Relaxed structures: Ba2Ca2SiGeS8

In Ba2Ca2SiGeS8, every S atom was replaced by O, Se or Te. Each began in the structure of Ba2Ca2SiGeS8, and the atoms and the lattice relaxed within its symmetry.

Ba2Ca2SiGeS8 (Pm), relaxed in HSE06 (our DFT code):
{"group": "Pm", "cell": {"a": 6.624, "b": 6.737, "c": 8.371, "beta": 107.72}, "sites": [["Ba", "1a", 0.2308, 0, 0.4321], ["Ba", "1b", 0.7624, 0.5, 0.5677], ["Ca", "1a", 0.2728, 0, 0.9464], ["Ca", "1b", 0.7283, 0.5, 0.0519], ["Ge", "1b", 0.2751, 0.5, 0.1825], ["S", "1a", 0.91, 0, 0.6492], ["S", "1a", 0.9173, 0, 0.0687], ["S", "1b", 0.0782, 0.5, 0.9218], ["S", "1b", 0.0822, 0.5, 0.3568], ["S", "2c", 0.4958, 0.2465, 0.2339], ["S", "2c", 0.5129, 0.2448, 0.7687], ["Si", "1a", 0.7256, 0, 0.8177]]}

Ba2Ca2SiGeS8 (Pm), relaxed in GAM (VASP):
{"group": "Pm", "cell": {"a": 6.688, "b": 6.864, "c": 8.426, "beta": 107.55}, "sites": [["Ba", "1a", 0.2266, 0, 0.4316], ["Ba", "1b", 0.7658, 0.5, 0.5688], ["Ca", "1a", 0.2749, 0, 0.9479], ["Ca", "1b", 0.7262, 0.5, 0.0498], ["Ge", "1b", 0.2732, 0.5, 0.1818], ["S", "1a", 0.9134, 0, 0.654], ["S", "1a", 0.9178, 0, 0.0654], ["S", "1b", 0.0774, 0.5, 0.924], ["S", "1b", 0.0776, 0.5, 0.3524], ["S", "2c", 0.4905, 0.2504, 0.2329], ["S", "2c", 0.519, 0.2396, 0.7701], ["Si", "1a", 0.7281, 0, 0.8184]]}

Ba2Ca2SiGeO8 (Pm), relaxed in PBEsol (our DFT code):
{"group": "Pm", "cell": {"a": 5.61, "b": 5.742, "c": 7.031, "beta": 108.17}, "sites": [["Ba", "1a", 0.2025, 0, 0.4278], ["Ba", "1b", 0.7827, 0.5, 0.5706], ["Ca", "1a", 0.3015, 0, 0.9602], ["Ca", "1b", 0.6986, 0.5, 0.0349], ["Ge", "1b", 0.251, 0.5, 0.1758], ["O", "1a", 0.9251, 0, 0.6752], ["O", "1a", 0.9353, 0, 0.0566], ["O", "1b", 0.0588, 0.5, 0.9275], ["O", "1b", 0.06, 0.5, 0.3344], ["O", "2c", 0.4628, 0.2621, 0.2227], ["O", "2c", 0.5544, 0.2238, 0.7831], ["Si", "1a", 0.7502, 0, 0.8254]]}

Ba2Ca2SiGeO8 (Pm), relaxed in r2SCAN (our DFT code):
{"group": "Pm", "cell": {"a": 5.614, "b": 5.777, "c": 7.101, "beta": 108.33}, "sites": [["Ba", "1a", 0.1989, 0, 0.4269], ["Ba", "1b", 0.7861, 0.5, 0.5718], ["Ca", "1a", 0.3012, 0, 0.9615], ["Ca", "1b", 0.6987, 0.5, 0.0337], ["Ge", "1b", 0.254, 0.5, 0.1762], ["O", "1a", 0.9217, 0, 0.6777], ["O", "1a", 0.9309, 0, 0.0536], ["O", "1b", 0.0635, 0.5, 0.9307], ["O", "1b", 0.0636, 0.5, 0.3317], ["O", "2c", 0.4632, 0.2637, 0.2222], ["O", "2c", 0.5539, 0.2223, 0.7834], ["Si", "1a", 0.7473, 0, 0.8251]]}

Ba2Ca2SiGeO8 (Pm), relaxed in GAM (VASP):
{"group": "Pm", "cell": {"a": 5.719, "b": 5.93, "c": 7.128, "beta": 108.13}, "sites": [["Ba", "1a", 0.196, 0, 0.4268], ["Ba", "1b", 0.7868, 0.5, 0.5714], ["Ca", "1a", 0.3047, 0, 0.9641], ["Ca", "1b", 0.6957, 0.5, 0.0308], ["Ge", "1b", 0.2494, 0.5, 0.1742], ["O", "1a", 0.9257, 0, 0.6799], ["O", "1a", 0.9345, 0, 0.0534], ["O", "1b", 0.0585, 0.5, 0.3293], ["O", "1b", 0.0596, 0.5, 0.93], ["O", "2c", 0.4554, 0.2677, 0.2207], ["O", "2c", 0.5627, 0.2173, 0.786], ["Si", "1a", 0.7529, 0, 0.8268]]}

Ba2Ca2SiGeSe8 (Pm), unstable to distortion according to a learned potential, relaxed in PBEsol (our DFT code):
{"group": "Pm", "cell": {"a": 6.799, "b": 6.916, "c": 8.563, "beta": 107.66}, "sites": [["Ba", "1a", 0.2435, 0, 0.4361], ["Ba", "1b", 0.7493, 0.5, 0.5629], ["Ca", "1a", 0.2633, 0, 0.9416], ["Ca", "1b", 0.7385, 0.5, 0.0576], ["Ge", "1b", 0.2819, 0.5, 0.183], ["Se", "1a", 0.9029, 0, 0.6349], ["Se", "1a", 0.9179, 0, 0.0803], ["Se", "1b", 0.0774, 0.5, 0.911], ["Se", "1b", 0.0912, 0.5, 0.3717], ["Se", "2c", 0.497, 0.2551, 0.768], ["Se", "2c", 0.5108, 0.2369, 0.2341], ["Si", "1a", 0.7183, 0, 0.8168]]}

Ba2Ca2SiGeSe8 (Pm), unstable to distortion according to a learned potential, relaxed in r2SCAN (our DFT code):
{"group": "Pm", "cell": {"a": 6.901, "b": 7.051, "c": 8.674, "beta": 107.59}, "sites": [["Ba", "1a", 0.2397, 0, 0.435], ["Ba", "1b", 0.7529, 0.5, 0.5642], ["Ca", "1a", 0.2665, 0, 0.9433], ["Ca", "1b", 0.7352, 0.5, 0.0557], ["Ge", "1b", 0.2794, 0.5, 0.1825], ["Se", "1a", 0.9061, 0, 0.6401], ["Se", "1a", 0.9185, 0, 0.0761], ["Se", "1b", 0.0775, 0.5, 0.9153], ["Se", "1b", 0.0879, 0.5, 0.366], ["Se", "2c", 0.5034, 0.2504, 0.7688], ["Se", "2c", 0.5042, 0.242, 0.2334], ["Si", "1a", 0.7211, 0, 0.8174]]}

Ba2Ca2SiGeSe8 (Pm), unstable to distortion according to a learned potential, relaxed in GAM (VASP):
{"group": "Pm", "cell": {"a": 7.062, "b": 7.239, "c": 8.805, "beta": 107.36}, "sites": [["Ba", "1a", 0.2361, 0, 0.4345], ["Ba", "1b", 0.7567, 0.5, 0.5657], ["Ca", "1a", 0.2671, 0, 0.9441], ["Ca", "1b", 0.7346, 0.5, 0.0539], ["Ge", "1b", 0.2761, 0.5, 0.1826], ["Se", "1a", 0.9116, 0, 0.6454], ["Se", "1a", 0.9188, 0, 0.0723], ["Se", "1b", 0.0765, 0.5, 0.9174], ["Se", "1b", 0.0798, 0.5, 0.3609], ["Se", "2c", 0.4978, 0.2459, 0.2341], ["Se", "2c", 0.5111, 0.2445, 0.7687], ["Si", "1a", 0.7251, 0, 0.8176]]}

Ba2Ca2SiGeTe8 (Pm), unstable to distortion according to a learned potential, relaxed in PBEsol (our DFT code):
{"group": "Pm", "cell": {"a": 7.277, "b": 7.493, "c": 9.032, "beta": 107.19}, "sites": [["Ba", "1a", 0.2668, 0, 0.4444], ["Ba", "1b", 0.7264, 0.5, 0.554], ["Ca", "1a", 0.2528, 0, 0.9367], ["Ca", "1b", 0.7502, 0.5, 0.0637], ["Ge", "1b", 0.2806, 0.5, 0.1797], ["Si", "1a", 0.7188, 0, 0.8194], ["Te", "1a", 0.8974, 0, 0.621], ["Te", "1a", 0.9228, 0, 0.0953], ["Te", "1b", 0.0722, 0.5, 0.8969], ["Te", "1b", 0.0998, 0.5, 0.3862], ["Te", "2c", 0.4906, 0.2586, 0.7724], ["Te", "2c", 0.5157, 0.2352, 0.229]]}

Ba2Ca2SiGeTe8 (Pm), unstable to distortion according to a learned potential, relaxed in r2SCAN (our DFT code):
{"group": "Pm", "cell": {"a": 7.447, "b": 7.66, "c": 9.181, "beta": 107.15}, "sites": [["Ba", "1a", 0.2575, 0, 0.4414], ["Ba", "1b", 0.7359, 0.5, 0.5574], ["Ca", "1a", 0.259, 0, 0.9391], ["Ca", "1b", 0.7436, 0.5, 0.0609], ["Ge", "1b", 0.2781, 0.5, 0.1808], ["Si", "1a", 0.7218, 0, 0.8186], ["Te", "1a", 0.9047, 0, 0.6288], ["Te", "1a", 0.9243, 0, 0.0881], ["Te", "1b", 0.0716, 0.5, 0.9046], ["Te", "1b", 0.0917, 0.5, 0.3772], ["Te", "2c", 0.4981, 0.2534, 0.7706], ["Te", "2c", 0.5078, 0.2405, 0.231]]}

Ba2Ca2SiGeTe8 (Pm), unstable to distortion according to a learned potential, relaxed in GAM (VASP):
{"group": "Pm", "cell": {"a": 7.638, "b": 7.878, "c": 9.346, "beta": 107.05}, "sites": [["Ba", "1a", 0.2514, 0, 0.4397], ["Ba", "1b", 0.7407, 0.5, 0.5597], ["Ca", "1a", 0.2606, 0, 0.9401], ["Ca", "1b", 0.743, 0.5, 0.0592], ["Ge", "1b", 0.2754, 0.5, 0.1817], ["Si", "1a", 0.7251, 0, 0.8177], ["Te", "1a", 0.9107, 0, 0.6362], ["Te", "1a", 0.9239, 0, 0.0817], ["Te", "1b", 0.0708, 0.5, 0.9078], ["Te", "1b", 0.0824, 0.5, 0.3711], ["Te", "2c", 0.5019, 0.2443, 0.2333], ["Te", "2c", 0.5061, 0.2464, 0.7693]]}

Ba2Ca2SiGeSe8 (Pm), held on the lattice of Ba2Ca2SiGeS8, relaxed in HSE06 (our DFT code):
{"group": "Pm", "cell": {"a": 6.624, "b": 6.737, "c": 8.371, "beta": 107.72}, "sites": [["Ba", "1a", 0.2444, 0, 0.4368], ["Ba", "1b", 0.7473, 0.5, 0.5618], ["Ca", "1a", 0.2595, 0, 0.9403], ["Ca", "1b", 0.7426, 0.5, 0.0593], ["Ge", "1b", 0.2866, 0.5, 0.1841], ["Se", "1a", 0.8957, 0, 0.6288], ["Se", "1a", 0.9144, 0, 0.0826], ["Se", "1b", 0.0816, 0.5, 0.9083], ["Se", "1b", 0.0994, 0.5, 0.3785], ["Se", "2c", 0.4895, 0.2586, 0.7677], ["Se", "2c", 0.5183, 0.234, 0.2344], ["Si", "1a", 0.7131, 0, 0.8154]]}

Ba2Ca2SiGeSe8 (Pm), held on the lattice of Ba2Ca2SiGeS8, relaxed in PBEsol (our DFT code):
{"group": "Pm", "cell": {"a": 6.516, "b": 6.607, "c": 8.286, "beta": 107.86}, "sites": [["Ba", "1a", 0.2511, 0, 0.4386], ["Ba", "1b", 0.7403, 0.5, 0.5596], ["Ca", "1a", 0.2562, 0, 0.9389], ["Ca", "1b", 0.7462, 0.5, 0.061], ["Ge", "1b", 0.2879, 0.5, 0.1836], ["Se", "1a", 0.8918, 0, 0.6231], ["Se", "1a", 0.9156, 0, 0.0875], ["Se", "1b", 0.0799, 0.5, 0.9032], ["Se", "1b", 0.1038, 0.5, 0.385], ["Se", "2c", 0.4828, 0.2633, 0.7689], ["Se", "2c", 0.5252, 0.2295, 0.2331], ["Si", "1a", 0.711, 0, 0.8157]]}

Ba2Ca2SiGeSe8 (Pm), held on the lattice of Ba2Ca2SiGeS8, relaxed in r2SCAN (our DFT code):
{"group": "Pm", "cell": {"a": 6.598, "b": 6.732, "c": 8.388, "beta": 107.81}, "sites": [["Ba", "1a", 0.2445, 0, 0.4367], ["Ba", "1b", 0.7468, 0.5, 0.5618], ["Ca", "1a", 0.2602, 0, 0.9406], ["Ca", "1b", 0.742, 0.5, 0.0591], ["Ge", "1b", 0.2874, 0.5, 0.184], ["Se", "1a", 0.8952, 0, 0.6287], ["Se", "1a", 0.9148, 0, 0.0823], ["Se", "1b", 0.0814, 0.5, 0.9087], ["Se", "1b", 0.1002, 0.5, 0.3787], ["Se", "2c", 0.488, 0.2591, 0.7682], ["Se", "2c", 0.5197, 0.2337, 0.2338], ["Si", "1a", 0.7121, 0, 0.8154]]}

Ba2Ca2SiGeSe8 (Pm), held on the lattice of Ba2Ca2SiGeS8, relaxed in GAM (VASP):
{"group": "Pm", "cell": {"a": 6.688, "b": 6.864, "c": 8.425, "beta": 107.55}, "sites": [["Ba", "1a", 0.2409, 0, 0.4362], ["Ba", "1b", 0.7495, 0.5, 0.5628], ["Ca", "1a", 0.2601, 0, 0.9406], ["Ca", "1b", 0.7423, 0.5, 0.0586], ["Ge", "1b", 0.2869, 0.5, 0.1842], ["Se", "1a", 0.8976, 0, 0.6314], ["Se", "1a", 0.9136, 0, 0.0802], ["Se", "1b", 0.082, 0.5, 0.9091], ["Se", "1b", 0.0964, 0.5, 0.3767], ["Se", "2c", 0.4918, 0.2549, 0.7679], ["Se", "2c", 0.517, 0.2363, 0.2346], ["Si", "1a", 0.7131, 0, 0.8151]]}
